Relaxed structures from a DFT study of these cases:
- an O vacancy with added NH near the interface of amorphous HfO2 on amorphous InGa3Zn2O8
- an O vacancy near the interface of amorphous HfO2 on amorphous InGa3Zn2O8

They can include metastable forms and reference structures, such as a clean host or a free molecule. Learned potentials proposed many of the starting structures, and made any amorphous part.

A periodic cell (Ga30HHf40In10NO159Zn20, charge +2), relaxed in r2SCAN:
261
Lattice="11 0 0 0 11 0 0 0 25.96" pbc="T T T"
O 6.361 8.402 0.014
Ga 0.92 4.934 0.186
O 0.631 1.437 0.469
Ga 1.873 9.393 0.55
O 4.445 10.957 0.645
O 4.593 5.763 0.745
O 0.628 8.064 0.831
Zn 4.885 1.868 0.941
O 3.498 8.47 0.907
In 9.713 2.439 1.025
O 10.34 5.874 0.969
O 7.756 9.96 1.361
O 1.912 5.61 1.656
O 7.283 5.866 1.733
Zn 7.338 0.839 1.788
Zn 7.188 7.965 1.782
In 9.837 9.85 1.875
O 1.056 10.392 1.917
Zn 5.804 4.57 2.03
O 3.251 1.973 2.076
O 6.298 2.616 2.129
Ga 4.614 9.77 2.086
Ga 1.455 1.346 2.172
Zn 2.755 3.857 2.33
Ga 0.566 6.826 2.309
O 9.156 7.797 2.346
In 3.545 6.808 2.425
O 9.383 0.903 2.501
O 8.996 3.705 2.506
Ga 9.019 5.573 2.542
O 0.895 3.167 2.579
O 5.367 8.098 2.791
O 5.857 0.054 3.041
O 4.244 4.745 3.276
O 1.751 7.883 3.257
O 3.399 10.165 3.42
Zn 4.128 1.014 3.628
Zn 7.645 2.919 3.579
O 10.708 5.788 3.589
Ga 1.539 9.727 3.687
O 1.216 0.756 4.041
O 10.363 9.66 4.039
Ga 0.426 4.151 4.088
O 8.294 6.006 4.298
In 10.133 0.839 4.535
In 9.151 7.917 4.502
Ga 6.813 10.615 4.531
O 3.744 6.894 4.643
Ga 5.593 7.821 4.642
O 7.203 8.849 4.704
O 8.1 0.886 5.045
O 10.383 2.967 5.074
O 6.78 3.511 5.117
O 1.943 4.657 5.112
Ga 3.782 5.013 5.074
O 3.745 1.93 5.205
Ga 7.385 5.144 5.607
O 1.741 9.457 5.565
O 6.008 6.354 5.658
Ga 2.845 8.037 5.777
In 2.004 1.114 5.988
O 5.927 0.175 6.054
Zn 5.241 2.699 6.073
O 4.638 8.653 6.246
O 9.852 7.823 6.463
O 10.828 0.315 6.591
Zn 0.062 9.315 6.565
O 4.379 4.381 6.714
Ga 7.531 1.017 6.853
Ga 10.564 3.211 6.899
Zn 1.686 5.128 7.016
Ga 4.747 10.289 7.111
O 1.282 2.6 7.241
O 10.773 4.998 7.23
O 2.12 7.168 7.204
O 8.113 5.184 7.335
Zn 5.81 7.232 7.32
O 3.074 10.982 7.448
Ga 9.574 6.368 7.544
O 6.385 2.244 7.611
O 9.184 2.225 7.682
O 8.306 10.685 7.945
Ga 9.964 0.513 8.31
O 7.285 7.675 8.43
Ga 4.399 4.437 8.627
O 0.289 9.777 8.621
In 7.733 3.524 8.703
O 4.681 6.535 8.719
O 5.65 10.301 8.716
O 2.573 4.968 8.776
Ga 2.937 7.074 8.847
Ga 2.127 10.31 8.888
Zn 2.019 2.514 9.01
Ga 7.35 9.403 9.024
Zn 5.493 1.336 9.273
O 3.987 2.683 9.332
O 10.09 6.915 9.295
O 3.241 8.971 9.503
O 6.066 4.523 9.613
O 0.598 3.463 9.947
Ga 10.488 8.637 9.913
O 1.989 0.75 10.002
O 7.218 1.85 10.083
O 9.949 0.959 10.201
In 6.298 6.6 10.162
O 1.922 6.812 10.342
O 8.819 9.374 10.345
O 8.714 4.18 10.505
Ga 1.538 4.959 10.491
Ga 4.645 9.753 10.62
Ga 9.398 5.892 10.722
O 6.248 8.796 10.719
O 4.857 0.512 10.996
Zn 0.601 0.172 11.121
Ga 8.301 0.805 11.167
O 0.693 9.083 11.266
O 8.024 6.854 11.379
In 3.661 2.124 11.525
In 10.268 3.001 11.498
Zn 6.867 3.253 11.541
O 2.784 4.129 11.61
O 10.901 5.409 11.674
Ga 2.217 8.052 11.678
O 4.957 6.471 11.788
Ga 7.785 8.768 11.914
O 3.745 9.039 12.204
Ga 4.163 4.985 12.421
O 7.688 10.626 12.434
O 8.209 2.141 12.526
O 5.222 3.433 12.553
O 0.052 0.213 12.869
O 1.99 6.754 12.988
O 2.865 1.027 13.088
Zn 5.354 7.793 13.125
N 0.266 2.919 13.343
O 10.164 7.768 13.421
Zn 0.073 9.393 13.471
O 7.154 8.232 13.557
Hf 0.095 5.958 13.654
Zn 3.572 10.281 13.816
O 10.531 3.96 14.028
Hf 7.247 0.835 14.153
Hf 1.17 1.234 14.185
H 7.148 5.296 14.219
O 4.047 5.346 14.26
O 1.959 8.896 14.445
Zn 8.599 7.579 14.64
Hf 2.932 7.082 14.795
O 5.706 1.953 14.949
O 7.053 4.607 14.887
O 5.422 10.529 14.877
O 9.489 5.882 14.989
O 4.736 7.945 14.959
O 8.548 2.145 15.165
Hf 5.022 3.806 15.165
O 10.975 10.58 15.232
O 1.323 5.862 15.299
O 8.096 10.628 15.439
O 2.591 0.116 15.612
O 3.286 2.819 15.703
Hf 9.101 4.069 15.668
O 0.429 1.956 15.962
Hf 9.628 0.773 16.222
Hf 4.415 0.838 16.268
Hf 6.037 8.98 16.273
O 7.725 7.719 16.377
Hf 1.289 9.527 16.357
O 2.451 7.684 16.738
O 10.724 8.033 16.79
O 10.872 4.237 16.951
O 5.409 4.181 17.067
Hf 1.743 2.989 17.153
Hf 0.725 6.291 17.205
O 4.55 9.908 17.346
O 8.31 4.529 17.456
O 5.345 7.415 17.578
O 5.854 1.262 17.68
O 9.974 10.402 17.719
O 9.385 1.944 17.915
Hf 6.737 5.848 17.874
Hf 8.919 8.557 17.886
O 3.367 1.89 18.009
O 2.108 4.863 18.047
O 7.21 9.736 18.017
O 1.986 10.08 18.116
Hf 3.585 8.225 18.45
O 0.904 1.893 18.714
Hf 5.24 2.96 18.812
Hf 9.991 3.772 18.849
O 10.67 5.829 18.908
O 8.091 6.953 18.875
O 1.585 7.558 19.065
Hf 10.125 0.611 19.326
Hf 6.498 0.157 19.375
O 5.983 4.936 19.433
Hf 2.655 0.564 19.453
O 10.048 8.443 19.626
O 3.787 6.566 19.707
O 6.919 2.255 19.795
Hf 1.772 5.691 19.997
O 4.656 1.04 20.061
O 8.709 4.605 20.102
O 3.486 9.554 20.053
O 8.41 10.935 20.206
O 0.751 10.88 20.332
O 4.171 3.527 20.442
O 0.625 4.023 20.355
O 9.764 2.254 20.544
Hf 9.433 6.511 20.494
Hf 0.826 8.829 20.566
O 6.204 9.861 21.006
O 2.359 1.725 21.192
Hf 4.754 5.41 21.181
Hf 7.708 3.31 21.346
O 0.392 6.829 21.337
O 8.1 7.731 21.414
Hf 0.537 2.412 21.571
O 2.668 5.629 21.789
Hf 4.417 9.11 21.873
Hf 8.135 9.68 21.879
Hf 4.242 2.094 22.027
O 6.654 4.944 21.977
O 5.334 7.241 22.049
O 10.291 9.485 22.004
O 2.313 8.502 22.073
O 9.123 5.611 22.41
O 4.221 0.028 22.529
O 6.276 2.194 22.497
O 4.284 4.038 22.911
O 8.74 2.85 23.034
Hf 7.263 6.689 22.968
Hf 1.693 6.849 23.102
O 0.53 3.545 23.186
O 0.436 1.01 23.282
O 8.713 10.819 23.533
O 7.262 8.736 23.552
Hf 10.703 10.218 23.794
Hf 9.677 4.453 23.955
O 0.421 8.286 24.028
O 4.289 8.971 24.03
O 3.221 1.795 24.063
Hf 7.157 2.211 24.413
O 3.162 6.394 24.422
O 0.364 5.857 24.516
O 5.86 5.982 24.491
O 6.115 0.347 24.642
Hf 3.974 10.921 24.561
Hf 1.314 2.223 24.71
O 8.597 6.498 24.695
Hf 4.192 4.514 24.799
O 1.959 10.415 25
O 8.11 3.899 25.189
Hf 7.537 10.008 25.194
O 5.486 3.039 25.399
Hf 10.252 7.414 25.43
Hf 4.698 7.503 25.354
O 9.647 9.444 25.537
O 10.745 3.557 25.564
O 2.394 3.864 25.564
Zn 7.268 5.501 25.829
O 8.225 1.234 25.9

A periodic cell (Ga30HHf40In10NO159Zn20, charge +3, net moment 1 μB), relaxed in r2SCAN:
261
Lattice="11 0 0 0 11 0 0 0 25.96" pbc="T T T"
Ga 0.92 4.942 0.174
O 0.643 1.443 0.485
Ga 1.876 9.408 0.569
O 4.458 10.96 0.642
O 4.594 5.77 0.731
O 0.641 8.063 0.812
O 3.506 8.481 0.906
Zn 4.879 1.874 0.952
O 10.335 5.889 0.95
In 9.736 2.437 1.054
O 7.753 9.97 1.354
O 1.904 5.601 1.651
O 7.28 5.874 1.719
Zn 7.339 0.848 1.799
Zn 7.181 7.976 1.795
In 9.822 9.851 1.906
O 1.041 10.391 1.94
Zn 5.791 4.583 2.023
O 3.243 1.968 2.092
O 6.294 2.628 2.123
Ga 4.608 9.782 2.103
Ga 1.451 1.334 2.206
Zn 2.734 3.85 2.342
Ga 0.558 6.826 2.3
In 3.536 6.809 2.428
O 9.148 7.797 2.365
O 9.372 0.906 2.531
O 8.99 3.718 2.507
Ga 9.008 5.589 2.547
O 0.876 3.151 2.602
O 5.356 8.098 2.8
O 5.854 0.06 3.059
O 1.747 7.883 3.239
O 4.225 4.744 3.277
O 3.384 10.175 3.427
Zn 7.625 2.955 3.575
O 10.7 5.785 3.582
Zn 4.118 1.016 3.658
Ga 1.527 9.718 3.717
O 1.203 0.748 4.085
Ga 0.398 4.144 4.104
O 10.348 9.652 4.058
O 8.283 6.001 4.309
In 9.143 7.91 4.537
In 10.12 0.821 4.58
O 3.728 6.879 4.648
Ga 6.799 10.606 4.556
Ga 5.582 7.806 4.657
O 7.188 8.837 4.712
O 8.096 0.847 5.101
O 10.366 2.964 5.111
O 6.772 3.506 5.132
O 1.907 4.648 5.139
Ga 3.748 4.999 5.082
O 3.726 1.957 5.221
Ga 7.38 5.14 5.628
O 1.712 9.411 5.583
O 5.997 6.343 5.68
Ga 2.83 8.008 5.797
In 1.99 1.154 6.029
O 5.898 0.159 6.076
Zn 5.228 2.715 6.096
O 4.619 8.626 6.263
O 9.829 7.801 6.509
Zn 0.061 9.278 6.632
O 10.823 0.282 6.654
O 4.325 4.383 6.74
Ga 7.501 0.981 6.894
Ga 10.521 3.216 6.937
Zn 1.652 5.114 7.048
Ga 4.725 10.258 7.127
O 2.098 7.139 7.221
O 1.242 2.612 7.306
O 10.743 4.989 7.343
Zn 5.779 7.206 7.347
O 8.093 5.17 7.361
O 3.052 10.965 7.448
O 6.363 2.236 7.628
Ga 9.537 6.371 7.625
O 9.163 2.21 7.73
O 8.262 10.662 8.009
Ga 9.927 0.484 8.346
O 7.239 7.646 8.482
In 7.712 3.522 8.735
Ga 4.353 4.456 8.654
O 4.623 6.511 8.734
O 0.275 9.717 8.702
O 5.618 10.254 8.742
O 2.498 4.955 8.846
Ga 2.889 7.087 8.876
Ga 2.104 10.308 8.895
Zn 1.938 2.517 9.093
Ga 7.319 9.359 9.122
Zn 5.461 1.334 9.248
O 3.945 2.698 9.345
O 9.977 6.922 9.398
O 3.208 8.966 9.527
O 6.041 4.523 9.635
O 1.975 0.733 10.014
Ga 10.438 8.636 10.023
O 7.176 1.839 10.101
O 9.891 0.882 10.242
O 0.551 3.406 10.171
In 6.249 6.615 10.197
O 1.806 6.878 10.336
O 8.765 9.371 10.421
Ga 1.467 4.984 10.527
O 8.678 4.135 10.598
Ga 4.647 9.754 10.596
Ga 9.309 5.87 10.836
O 6.226 8.78 10.817
O 4.854 0.517 10.966
Ga 8.186 0.684 11.128
Zn 0.593 0.156 11.174
O 0.631 9.162 11.443
In 3.709 2.169 11.487
Zn 6.879 3.292 11.535
O 7.895 6.769 11.518
In 10.168 2.766 11.603
O 2.733 4.149 11.66
O 10.904 5.567 11.696
O 4.794 6.528 11.725
Ga 2.182 8.066 11.697
Ga 7.918 8.7 12.166
O 3.672 9.099 12.206
Ga 4.111 5.034 12.44
O 8.207 2.071 12.509
O 7.606 10.599 12.488
O 5.229 3.509 12.567
O 0.263 1.163 12.708
O 2.018 6.712 12.978
Zn 5.268 7.858 13.011
O 3.122 1.077 13.133
O 9.557 8.272 13.106
Zn 10.975 9.387 13.509
N 10.649 3.63 13.578
Hf 0.304 5.616 13.678
O 0.996 3.546 13.784
O 6.939 8.241 13.786
Zn 3.8 10.296 13.794
H 7.053 5.318 14.026
Hf 7.293 0.874 14.141
Hf 1.507 1.36 14.269
O 4.068 5.438 14.284
O 1.573 8.712 14.489
Zn 8.588 7.554 14.622
O 9.608 5.879 14.711
O 7.016 4.697 14.765
Hf 2.872 7.145 14.803
O 4.511 8.254 14.845
O 5.583 10.62 14.861
O 0.1 10.769 14.947
O 5.775 2.018 14.983
Hf 5.013 3.838 15.124
O 8.627 2.279 15.155
O 1.412 5.791 15.394
O 8.275 10.717 15.364
O 2.691 10.979 15.471
O 3.228 2.75 15.56
Hf 8.981 4.2 15.663
O 0.558 1.986 15.977
Hf 9.743 0.888 16.131
Hf 6.075 8.941 16.107
Hf 4.501 0.825 16.26
O 7.75 7.676 16.37
Hf 1.151 9.583 16.356
O 2.395 7.768 16.739
O 10.659 7.999 16.723
O 10.78 4.287 16.888
O 5.322 4.207 17.033
Hf 1.827 3.053 17.148
Hf 0.746 6.348 17.224
O 8.123 4.636 17.305
O 4.662 9.943 17.282
O 5.292 7.437 17.413
O 10.257 10.417 17.536
O 5.905 1.31 17.658
O 3.4 1.906 17.945
O 9.418 1.938 17.892
Hf 6.665 5.928 17.862
Hf 8.922 8.577 17.865
O 7.29 9.794 17.906
O 2.111 10.135 18.007
O 2.096 4.884 18.064
Hf 3.582 8.312 18.388
O 0.911 2.023 18.685
Hf 5.28 2.985 18.81
Hf 10.193 3.725 18.89
O 10.715 5.82 18.914
O 8.071 6.985 18.867
O 1.581 7.615 19.057
Hf 6.542 0.177 19.322
Hf 10.159 0.591 19.259
Hf 2.72 0.569 19.426
O 5.98 4.953 19.414
O 10.051 8.464 19.581
O 3.801 6.623 19.663
O 6.957 2.264 19.795
O 4.696 1.065 20.015
O 8.767 4.545 19.995
Hf 1.794 5.747 20.005
O 3.535 9.606 20.016
O 8.464 10.903 20.12
O 0.803 10.873 20.228
O 4.183 3.54 20.425
O 0.678 4.043 20.399
O 9.859 2.202 20.527
Hf 9.427 6.48 20.458
Hf 0.805 8.841 20.596
O 6.242 9.881 20.956
O 2.395 1.706 21.167
Hf 4.759 5.434 21.159
Hf 7.743 3.349 21.342
O 0.385 6.84 21.332
O 8.166 7.737 21.424
Hf 0.584 2.387 21.597
O 2.696 5.673 21.779
O 6.655 4.965 21.933
Hf 4.442 9.133 21.854
Hf 8.149 9.691 21.863
Hf 4.271 2.115 22.027
O 5.359 7.263 22.014
O 2.335 8.518 22.039
O 10.316 9.531 21.981
O 9.105 5.535 22.338
O 4.264 0.042 22.516
O 6.3 2.223 22.482
O 4.294 4.057 22.897
O 8.77 2.836 23.013
Hf 7.267 6.699 22.952
Hf 1.712 6.871 23.11
O 0.557 3.538 23.196
O 0.468 1.007 23.278
O 7.26 8.752 23.52
O 8.725 10.823 23.518
Hf 10.71 10.231 23.803
Hf 9.691 4.449 23.939
O 3.233 1.798 24.044
O 0.429 8.302 24.005
O 4.298 8.977 24.012
Hf 7.171 2.217 24.41
O 3.171 6.409 24.416
O 0.374 5.866 24.494
O 5.869 5.998 24.472
O 6.127 0.353 24.633
O 8.623 6.497 24.636
Hf 3.99 10.926 24.558
Hf 1.334 2.226 24.729
Hf 4.207 4.521 24.797
O 1.969 10.428 25.011
O 8.101 3.924 25.142
Hf 7.544 10.013 25.189
O 5.487 3.039 25.39
Hf 10.261 7.423 25.417
Hf 4.705 7.517 25.358
O 9.649 9.445 25.527
O 10.743 3.559 25.564
O 2.402 3.871 25.552
Zn 7.286 5.526 25.814
O 8.239 1.251 25.901
O 6.386 8.394 25.956

A periodic cell (Ga30HHf40In10NO159Zn20, charge +4, net moment 2 μB), relaxed in HSE06:
261
Lattice="11 0 0 0 11 0 0 0 25.96" pbc="T T T"
O 6.385 8.362 -0.001
Ga 0.906 4.924 0.18
O 0.626 1.432 0.509
Ga 1.868 9.386 0.587
O 4.476 10.947 0.648
O 4.579 5.758 0.733
O 0.651 8.027 0.784
O 10.318 5.877 0.946
O 3.506 8.471 0.911
Zn 4.869 1.867 0.967
In 9.713 2.417 1.05
O 7.75 9.949 1.351
O 1.893 5.593 1.646
O 7.293 5.861 1.712
Zn 7.325 0.825 1.797
Zn 7.184 7.956 1.799
In 9.808 9.847 1.921
O 1.014 10.369 1.945
Zn 5.787 4.585 2.028
O 3.237 1.953 2.108
O 6.289 2.624 2.128
Ga 4.613 9.774 2.107
Ga 1.444 1.328 2.219
Zn 2.737 3.845 2.338
Ga 0.547 6.817 2.289
In 3.519 6.809 2.424
O 9.168 7.803 2.372
O 9.36 0.892 2.531
O 8.991 3.698 2.505
Ga 9.014 5.564 2.549
O 0.89 3.143 2.609
O 5.35 8.091 2.799
O 5.851 0.051 3.08
O 1.739 7.875 3.219
O 4.217 4.759 3.28
O 3.376 10.161 3.412
Zn 7.617 2.942 3.574
O 10.704 5.765 3.569
Zn 4.091 0.998 3.672
Ga 1.529 9.708 3.708
O 1.208 0.74 4.092
Ga 0.414 4.139 4.095
O 10.333 9.655 4.075
O 8.293 6.009 4.304
In 9.129 7.918 4.528
In 10.121 0.821 4.558
O 3.728 6.897 4.648
Ga 5.579 7.814 4.649
Ga 6.802 10.612 4.572
O 7.182 8.841 4.71
O 8.102 0.854 5.104
O 10.391 2.95 5.096
O 6.773 3.527 5.128
O 1.929 4.616 5.137
Ga 3.752 5.028 5.079
O 3.743 1.868 5.288
Ga 7.379 5.159 5.616
O 1.72 9.406 5.57
O 5.998 6.358 5.676
Ga 2.84 8.019 5.804
O 5.933 0.148 6.114
In 1.974 1.138 6.056
Zn 5.233 2.73 6.091
O 4.618 8.644 6.274
O 9.84 7.808 6.487
O 10.816 0.314 6.618
Zn 0.054 9.31 6.58
O 4.333 4.396 6.738
Ga 7.522 1.004 6.894
Ga 10.534 3.196 6.908
Zn 1.673 5.056 7.046
Ga 4.714 10.283 7.13
O 2.12 7.109 7.201
O 10.762 4.963 7.316
O 8.118 5.195 7.343
Zn 5.762 7.221 7.34
O 1.23 2.584 7.356
O 3.032 10.938 7.484
O 6.395 2.267 7.628
Ga 9.594 6.362 7.582
O 9.179 2.222 7.731
O 8.277 10.701 8.03
Ga 9.966 0.495 8.334
O 7.205 7.675 8.485
In 7.756 3.56 8.7
Ga 4.378 4.441 8.657
O 0.284 9.802 8.655
O 4.644 6.507 8.76
Ga 2.875 6.934 8.84
O 5.6 10.296 8.758
O 2.521 4.926 8.861
Ga 2.108 10.366 8.968
Ga 7.34 9.386 9.091
Zn 1.912 2.646 9.154
Zn 5.497 1.372 9.25
O 10.029 6.929 9.348
O 3.972 2.703 9.363
O 6.09 4.53 9.648
O 3.181 9.025 9.695
Ga 10.499 8.651 9.942
O 1.955 0.817 10.069
O 7.23 1.876 10.086
O 9.942 0.955 10.24
In 6.284 6.637 10.188
O 0.559 3.541 10.318
O 1.843 6.89 10.316
O 8.823 9.368 10.373
O 8.738 4.191 10.578
Ga 4.722 9.845 10.6
Ga 1.458 5.1 10.75
Ga 9.397 5.906 10.818
O 6.306 8.864 10.789
O 4.967 0.591 11.043
Ga 8.256 0.749 11.089
Zn 0.611 0.156 11.249
O 0.677 9.164 11.311
Zn 6.831 3.342 11.445
In 3.717 2.197 11.481
O 7.97 6.817 11.457
Ga 2.314 8.242 11.519
In 10.13 2.83 11.607
O 2.793 4.184 11.657
O 4.932 6.499 11.781
O 10.916 5.855 11.856
Ga 7.918 8.695 12.028
O 3.811 9.186 12.225
O 8.199 2.165 12.505
Ga 4.146 5.046 12.463
O 7.964 10.642 12.519
O 5.233 3.498 12.565
O 10.986 0.929 12.872
O 2.16 6.928 12.879
O 2.964 1.061 13.009
Zn 5.23 7.904 13.038
O 9.664 8.383 13.234
N 10.867 3.616 13.61
Hf 0.107 6.941 13.606
O 6.963 8.327 13.602
Zn 9.895 10.259 13.607
O 1.058 3.34 13.745
H 6.983 5.044 13.745
Zn 3.903 10.413 13.741
Hf 7.36 1.015 14.14
Hf 1.491 1.189 14.329
O 3.975 5.345 14.318
O 9.513 5.947 14.516
O 6.96 4.662 14.626
Zn 8.292 7.426 14.578
O 1.279 8.455 14.568
Hf 2.854 7.055 14.8
O 4.507 8.163 14.887
O 5.63 10.603 14.914
O 5.787 1.996 14.986
Hf 5.027 3.814 15.145
O 0.121 10.748 15.122
O 8.639 2.332 15.196
O 1.125 5.906 15.164
O 8.492 10.794 15.171
O 2.731 10.871 15.389
O 3.278 2.62 15.587
Hf 8.996 4.31 15.553
O 0.577 2.01 15.971
Hf 9.79 0.983 16.235
Hf 5.959 8.938 16.225
Hf 4.503 0.811 16.29
O 7.647 7.721 16.377
Hf 1.036 9.43 16.384
O 2.349 7.622 16.751
O 10.584 7.923 16.787
O 10.665 4.294 16.863
O 5.276 4.189 17.047
O 8 4.792 17.084
Hf 0.674 6.208 17.115
Hf 1.891 2.964 17.176
O 4.602 9.954 17.35
O 5.218 7.428 17.486
O 10.168 10.395 17.571
O 5.911 1.3 17.667
Hf 6.594 5.927 17.896
Hf 8.871 8.558 17.893
O 7.249 9.807 17.893
O 3.403 1.824 17.969
O 9.399 1.923 17.981
O 2.043 4.834 17.976
O 2.074 10.057 17.98
Hf 3.488 8.263 18.42
O 0.905 1.979 18.656
Hf 5.289 2.954 18.848
Hf 10.266 3.671 18.927
O 10.738 5.774 18.923
O 8.031 6.963 18.878
O 1.557 7.624 19.117
Hf 10.133 0.533 19.326
Hf 6.522 0.163 19.357
Hf 2.72 0.474 19.44
O 5.966 4.898 19.435
O 3.739 6.531 19.641
O 10.003 8.43 19.599
O 6.948 2.238 19.832
O 8.76 4.477 19.912
O 4.695 1.029 20.024
Hf 1.763 5.742 19.989
O 3.531 9.57 20.028
O 8.435 10.864 20.148
O 0.803 10.813 20.221
O 4.159 3.496 20.433
O 0.724 3.988 20.398
Hf 9.4 6.424 20.434
O 9.91 2.157 20.564
Hf 0.752 8.791 20.643
O 6.23 9.842 20.97
O 2.398 1.635 21.159
Hf 4.704 5.386 21.178
O 0.343 6.794 21.345
Hf 7.739 3.373 21.37
O 8.181 7.682 21.455
Hf 0.614 2.349 21.635
O 2.652 5.648 21.774
O 6.598 4.941 21.942
Hf 4.429 9.105 21.878
Hf 8.126 9.641 21.887
Hf 4.264 2.078 22.042
O 5.327 7.228 21.999
O 2.317 8.482 22.043
O 10.285 9.526 21.993
O 9.041 5.394 22.27
O 4.26 0.015 22.532
O 6.286 2.225 22.492
O 4.251 4.029 22.9
Hf 7.23 6.659 22.944
O 8.745 2.801 23.03
Hf 1.699 6.84 23.122
O 0.555 3.508 23.217
O 0.461 0.98 23.304
O 7.231 8.712 23.524
O 8.705 10.776 23.535
Hf 10.689 10.207 23.82
Hf 9.675 4.419 23.944
O 0.405 8.279 23.994
O 4.287 8.954 24.021
O 3.217 1.768 24.05
Hf 7.152 2.196 24.418
O 3.168 6.388 24.415
O 0.363 5.841 24.496
O 5.858 5.976 24.479
O 6.122 0.33 24.634
O 8.642 6.44 24.578
Hf 3.981 10.902 24.573
Hf 1.325 2.207 24.756
Hf 4.192 4.504 24.801
O 1.97 10.41 25.038
O 8.094 3.896 25.148
Hf 7.529 9.985 25.194
O 5.468 3.025 25.392
Hf 10.252 7.4 25.413
Hf 4.697 7.495 25.372
O 9.636 9.41 25.532
O 10.731 3.538 25.573
O 2.392 3.851 25.566
Zn 7.298 5.511 25.805
O 8.224 1.236 25.911
